Relaxed structures from a DFT study of GaN (P63mc); wurtzite structure, in biaxial tension in (10-10)

They can include metastable forms, forms that only their symmetry keeps from distorting, and reference structures, such as a clean host or a free molecule. Many lattices were held, and may come from another functional.

The crystal (GaN), relaxed in r2SCAN with its biaxial tensile strain held at 0.8% and its other strains free:
{"group": "Cmc2_1", "cell": {"a": 3.213, "b": 5.493, "c": 5.233}, "sites": [["Ga", "4a", 0, 0.1672, 0.4993], ["N", "4a", 0, 0.1678, 0.1237]]}

The crystal (GaN), relaxed in r2SCAN with its biaxial tensile strain held at 2% and its other strains free:
{"group": "Cmc2_1", "cell": {"a": 3.251, "b": 5.455, "c": 5.296}, "sites": [["Ga", "4a", 0, 0.3325, 0.5012], ["N", "4a", 0, 0.3303, 0.8758]]}

The crystal (GaN), relaxed in r2SCAN with its biaxial tensile strain held at 4% and its other strains free:
{"group": "Cmc2_1", "cell": {"a": 3.315, "b": 5.395, "c": 5.399}, "sites": [["Ga", "4a", 0, 0.1679, 0.4982], ["N", "4a", 0, 0.1727, 0.1248]]}

The crystal (GaN), relaxed in r2SCAN with its biaxial tensile strain held at 6% and its other strains free:
{"group": "Cmc2_1", "cell": {"a": 3.379, "b": 5.343, "c": 5.503}, "sites": [["Ga", "4a", 0, 0.1681, 0.4978], ["N", "4a", 0, 0.1754, 0.1252]]}

The crystal (GaN), relaxed in r2SCAN with its biaxial tensile strain held at 8% and its other strains free:
{"group": "Cmc2_1", "cell": {"a": 3.442, "b": 5.295, "c": 5.607}, "sites": [["Ga", "4a", 0, 0.3311, 0.502], ["N", "4a", 0, 0.3229, 0.875]]}

The crystal (GaN), relaxed in r2SCAN with its biaxial tensile strain held at 10% and its other strains free:
{"group": "Cmc2_1", "cell": {"a": 3.506, "b": 5.248, "c": 5.711}, "sites": [["Ga", "4a", 0, 0.1689, 0.0014], ["N", "4a", 0, 0.1793, 0.3756]]}

The crystal (GaN), relaxed in r2SCAN with its biaxial tensile strain held at 12% and its other strains free:
{"group": "Cmc2_1", "cell": {"a": 3.57, "b": 5.208, "c": 5.815}, "sites": [["Ga", "4a", 0, 0.3309, 0.5], ["N", "4a", 0, 0.3189, 0.877]]}

The crystal (GaN), relaxed in r2SCAN with its biaxial tensile strain held at 14% and its other strains free:
{"group": "Cmc2_1", "cell": {"a": 3.634, "b": 5.167, "c": 5.919}, "sites": [["Ga", "4a", 0, 0.3305, 0.4979], ["N", "4a", 0, 0.3169, 0.8791]]}

The crystal (GaN), relaxed in r2SCAN with its biaxial tensile strain held at 18% and its other strains free:
{"group": "Cmc2_1", "cell": {"a": 3.761, "b": 5.093, "c": 6.126}, "sites": [["Ga", "4a", 0, 0.33, 0.4879], ["N", "4a", 0, 0.3106, 0.8891]]}

The crystal (GaN), relaxed in r2SCAN with its biaxial tensile strain held at 16% and its other strains free:
{"group": "Cmc2_1", "cell": {"a": 3.697, "b": 5.125, "c": 6.022}, "sites": [["Ga", "4a", 0, 0.1697, 0.5065], ["N", "4a", 0, 0.1866, 0.1165]]}

The crystal (GaN), relaxed in r2SCAN with its biaxial tensile strain held at 20% and its other strains free:
{"group": "Cmc2_1", "cell": {"a": 3.825, "b": 5.05, "c": 6.23}, "sites": [["Ga", "4a", 0, 0.3295, 0.4781], ["N", "4a", 0, 0.3056, 0.8989]]}

The crystal (GaN), relaxed in PBEsol with its biaxial tensile strain held at 0.8% and its other strains free:
{"group": "Cmc2_1", "cell": {"a": 3.211, "b": 5.49, "c": 5.231}, "sites": [["Ga", "4a", 0, 0.333, 0.5007], ["N", "4a", 0, 0.332, 0.8763]]}

The crystal (GaN), relaxed in PBEsol with its biaxial tensile strain held at 2% and its other strains free:
{"group": "Cmc2_1", "cell": {"a": 3.249, "b": 5.45, "c": 5.294}, "sites": [["Ga", "4a", 0, 0.3326, 0.5013], ["N", "4a", 0, 0.3301, 0.8757]]}

The crystal (GaN), relaxed in PBEsol with its biaxial tensile strain held at 4% and its other strains free:
{"group": "Cmc2_1", "cell": {"a": 3.313, "b": 5.388, "c": 5.397}, "sites": [["Ga", "4a", 0, 0.1682, 0.0021], ["N", "4a", 0, 0.1728, 0.3749]]}

The crystal (GaN), relaxed in PBEsol with its biaxial tensile strain held at 6% and its other strains free:
{"group": "Cmc2_1", "cell": {"a": 3.377, "b": 5.334, "c": 5.501}, "sites": [["Ga", "4a", 0, 0.1686, 0.0023], ["N", "4a", 0, 0.1755, 0.3747]]}

The crystal (GaN), relaxed in PBEsol with its biaxial tensile strain held at 8% and its other strains free:
{"group": "Cmc2_1", "cell": {"a": 3.441, "b": 5.284, "c": 5.605}, "sites": [["Ga", "4a", 0, 0.1692, 0.0023], ["N", "4a", 0, 0.1776, 0.3747]]}

The crystal (GaN), relaxed in PBEsol with its biaxial tensile strain held at 10% and its other strains free:
{"group": "Cmc2_1", "cell": {"a": 3.504, "b": 5.24, "c": 5.709}, "sites": [["Ga", "4a", 0, 0.3312, 0.9983], ["N", "4a", 0, 0.3199, 0.6247]]}

The crystal (GaN), relaxed in PBEsol with its biaxial tensile strain held at 12% and its other strains free:
{"group": "Cmc2_1", "cell": {"a": 3.568, "b": 5.197, "c": 5.813}, "sites": [["Ga", "4a", 0, 0.3311, 0.5005], ["N", "4a", 0, 0.3181, 0.8765]]}

The crystal (GaN), relaxed in PBEsol with its biaxial tensile strain held at 14% and its other strains free:
{"group": "Cmc2_1", "cell": {"a": 3.632, "b": 5.157, "c": 5.916}, "sites": [["Ga", "4a", 0, 0.331, 0.4987], ["N", "4a", 0, 0.316, 0.8783]]}

The crystal (GaN), relaxed in PBEsol with its biaxial tensile strain held at 18% and its other strains free:
{"group": "Cmc2_1", "cell": {"a": 3.759, "b": 5.076, "c": 6.124}, "sites": [["Ga", "4a", 0, 0.1701, 0.9902], ["N", "4a", 0, 0.19, 0.3868]]}

The crystal (GaN), relaxed in PBEsol with its biaxial tensile strain held at 20% and its other strains free:
{"group": "Cmc2_1", "cell": {"a": 3.823, "b": 5.029, "c": 6.228}, "sites": [["Ga", "4a", 0, 0.3291, 0.0171], ["N", "4a", 0, 0.3053, 0.6059]]}

The crystal (GaN), relaxed in PBEsol with its biaxial tensile strain held at 16% and its other strains free:
{"group": "Cmc2_1", "cell": {"a": 3.695, "b": 5.113, "c": 6.02}, "sites": [["Ga", "4a", 0, 0.1701, 0.9945], ["N", "4a", 0, 0.1869, 0.3825]]}

The crystal (GaN), relaxed in RPBE with its biaxial tensile strain held at 0.8% and its other strains free:
{"group": "Cmc2_1", "cell": {"a": 3.271, "b": 5.596, "c": 5.328}, "sites": [["Ga", "4a", 0, 0.3331, 0.5005], ["N", "4a", 0, 0.3322, 0.8765]]}

The crystal (GaN), relaxed in RPBE with its biaxial tensile strain held at 2% and its other strains free:
{"group": "Cmc2_1", "cell": {"a": 3.31, "b": 5.561, "c": 5.391}, "sites": [["Ga", "4a", 0, 0.1672, 0.499], ["N", "4a", 0, 0.1696, 0.124]]}

The crystal (GaN), relaxed in RPBE with its biaxial tensile strain held at 4% and its other strains free:
{"group": "Cmc2_1", "cell": {"a": 3.375, "b": 5.507, "c": 5.497}, "sites": [["Ga", "4a", 0, 0.1677, 0.4985], ["N", "4a", 0, 0.1721, 0.1245]]}

The crystal (GaN), relaxed in RPBE with its biaxial tensile strain held at 6% and its other strains free:
{"group": "Cmc2_1", "cell": {"a": 3.44, "b": 5.458, "c": 5.603}, "sites": [["Ga", "4a", 0, 0.3322, 0.5015], ["N", "4a", 0, 0.3254, 0.8755]]}

The crystal (GaN), relaxed in RPBE with its biaxial tensile strain held at 8% and its other strains free:
{"group": "Cmc2_1", "cell": {"a": 3.505, "b": 5.413, "c": 5.708}, "sites": [["Ga", "4a", 0, 0.3322, 0.5012], ["N", "4a", 0, 0.3234, 0.8758]]}

The crystal (GaN), relaxed in RPBE with its biaxial tensile strain held at 10% and its other strains free:
{"group": "Cmc2_1", "cell": {"a": 3.57, "b": 5.374, "c": 5.814}, "sites": [["Ga", "4a", 0, 0.1676, 0.0003], ["N", "4a", 0, 0.1784, 0.3767]]}

The crystal (GaN), relaxed in RPBE with its biaxial tensile strain held at 12% and its other strains free:
{"group": "Cmc2_1", "cell": {"a": 3.635, "b": 5.339, "c": 5.92}, "sites": [["Ga", "4a", 0, 0.3327, 0.4988], ["N", "4a", 0, 0.3199, 0.8782]]}

The crystal (GaN), relaxed in RPBE with its biaxial tensile strain held at 18% and its other strains free:
{"group": "Cmc2_1", "cell": {"a": 3.829, "b": 5.234, "c": 6.237}, "sites": [["Ga", "4a", 0, 0.3325, 0.4851], ["N", "4a", 0, 0.3114, 0.8919]]}

The crystal (GaN), relaxed in RPBE with its biaxial tensile strain held at 16% and its other strains free:
{"group": "Cmc2_1", "cell": {"a": 3.764, "b": 5.269, "c": 6.131}, "sites": [["Ga", "4a", 0, 0.1675, 0.5088], ["N", "4a", 0, 0.1852, 0.1142]]}

The crystal (GaN), relaxed in RPBE with its biaxial tensile strain held at 14.92% and its other strains free:
{"group": "Cmc2_1", "cell": {"a": 3.729, "b": 5.285, "c": 6.074}, "sites": [["Ga", "4a", 0, 0.1675, 0.5062], ["N", "4a", 0, 0.1839, 0.1168]]}

The crystal (GaN), relaxed in RPBE with its biaxial tensile strain held at 14% and its other strains free:
{"group": "Cmc2_1", "cell": {"a": 3.7, "b": 5.299, "c": 6.026}, "sites": [["Ga", "4a", 0, 0.1674, 0.5044], ["N", "4a", 0, 0.1829, 0.1186]]}
